Relaxed surfaces of Sc3Se6AgCu2 (P31m)

Miller indices refer to the conventional cell with roughly a = 6.9 Å, c = 6.5 Å. A slab's termination, or an adsorbate's site, needn't be the most stable one. Unless it was free, the lattice is the bulk crystal's, which may come from another functional.

A (0001) slab (2 Ag, 4 Cu, 6 Sc and 12 Se atoms), relaxed in r2SCAN with the first 6 atoms held:
24
Lattice="6.854 0 0 -3.427 5.9358 0 0 0 27.7757" pbc="T T F"
Se 2.387 0 12.848
Se -1.193 2.067 12.848
Se 2.234 3.869 12.848
Cu 3.427 1.979 13.847
Cu 0 3.957 13.847
Ag 0 0 13.929
Ag 1.143 1.979 8.49
Se 3.449 1.969 9.787
Se -0.019 3.972 9.787
Se 3.411 5.909 9.804
Sc 4.562 3.947 11.183
Sc 1.137 5.925 11.183
Sc 1.126 1.951 11.367
Se 3.426 1.976 16.26
Se -0.001 3.955 16.26
Se 3.426 5.934 16.436
Sc 1.15 1.992 17.718
Sc 4.576 3.939 17.717
Sc 1.123 5.933 17.717
Se 5.748 1.909 19.419
Se 2.321 4.02 19.419
Se -1.221 5.932 19.419
Cu 3.425 1.975 19.571
Cu -0.002 3.954 19.571

A (11-22) slab (5 Ag, 10 Cu, 15 Sc and 30 Se atoms), relaxed in r2SCAN with the first 12 atoms held:
60
Lattice="9.4315 0 0 0 11.8715 0 0 0 25.0167" pbc="T T F"
Se 5.936 1.979 12.158
Se 5.936 9.893 12.158
Se 6.068 5.936 12.298
Sc 7.781 3.928 12.424
Sc 7.781 7.943 12.424
Sc 7.745 0 12.458
Ag 1.849 0 12.824
Cu 1.793 3.957 12.765
Se 0.351 5.936 12.753
Cu 1.793 7.914 12.765
Se 0.239 2.067 12.858
Se 0.239 9.804 12.858
Se 1.546 1.985 7.509
Se 1.554 5.936 7.516
Se 1.546 9.887 7.509
Se 5.274 5.936 7.617
Se 5.198 2.061 7.871
Se 5.198 9.811 7.871
Sc 3.253 0 7.962
Sc 3.255 3.954 8.016
Sc 3.255 7.918 8.016
Cu 6.291 4.036 8.69
Cu 6.291 7.836 8.69
Ag 6.11 0 9.291
Se 8.397 3.957 9.806
Se 8.397 7.914 9.806
Se 8.577 0 9.909
Sc 0.843 2.012 10.042
Sc 0.78 5.936 10.006
Sc 0.843 9.859 10.042
Cu 4.485 2.06 10.2
Ag 4.726 5.936 10.153
Cu 4.485 9.812 10.2
Se 2.897 0 10.477
Se 2.8 3.914 10.571
Se 2.8 7.957 10.571
Se 3.508 3.956 14.422
Se 3.508 7.916 14.422
Se 3.679 0 14.549
Sc 5.385 2.011 14.813
Sc 5.295 5.936 14.839
Sc 5.385 9.861 14.813
Se 7.363 0 15.161
Cu 8.815 2.004 15.164
Se 7.297 3.948 15.209
Se 7.297 7.924 15.209
Cu 8.815 9.868 15.164
Ag 9.4 5.936 15.354
Sc 2.675 0 16.909
Se 0.982 1.971 16.918
Sc 2.673 3.949 16.904
Sc 2.673 7.923 16.904
Se 0.982 9.9 16.918
Cu 5.745 3.945 16.955
Cu 5.745 7.926 16.955
Ag 6.051 0 17.379
Se 1.112 5.936 17.578
Se 4.694 5.936 17.584
Se 4.544 2.075 17.683
Se 4.544 9.797 17.683

A (11-21) slab (4 Ag, 8 Cu, 12 Sc and 24 Se atoms), relaxed in r2SCAN with the first 24 atoms held:
48
Lattice="9.4315 0 0 1.9601 9.2256 0 0 0 25.2025" pbc="T T F"
Ag 2.601 2.107 10.518
Cu 9.599 5.227 10.479
Cu 7.108 8.303 10.479
Se 9.418 7.627 10.932
Se 5.078 1.453 11.067
Se 2.476 4.666 11.067
Sc 7.749 1.22 11.263
Sc 5.295 4.288 11.307
Sc 2.804 7.326 11.263
Se 7.946 3.889 11.604
Se 5.456 6.965 11.604
Se 0.873 0.707 11.694
Cu 5.148 1.623 13.509
Cu 2.658 4.698 13.509
Ag 9.542 7.728 13.547
Se 4.967 4.023 13.961
Se 7.457 1.061 14.097
Se 2.588 7.074 14.097
Sc 0.844 0.684 14.336
Sc 7.785 3.722 14.292
Sc 5.258 6.842 14.292
Se 3.496 0.285 14.633
Se 1.005 3.36 14.633
Se 7.814 6.328 14.723
Se 2.568 2.079 7.775
Se 9.594 5.177 7.884
Se 7.058 8.308 7.884
Cu 9.792 2.825 8.346
Cu 4.798 8.991 8.346
Sc 9.718 7.87 8.431
Se 7.933 1.349 8.52
Sc 5.213 1.672 8.512
Se 5.33 4.316 8.513
Sc 2.719 4.752 8.512
Se 2.968 7.479 8.52
Ag 7.262 5.881 9.152
Cu 7.575 1.077 16.738
Cu 2.628 7.186 16.738
Se 0.489 0.396 16.95
Se 7.527 3.515 17.035
Se 5.002 6.632 17.035
Sc 3.348 0.134 17.234
Sc 0.827 3.248 17.234
Ag 4.881 3.953 17.318
Sc 7.861 6.366 17.278
Se 10.36 5.815 17.708
Se 7.841 8.925 17.708
Se 3.08 2.494 18.307
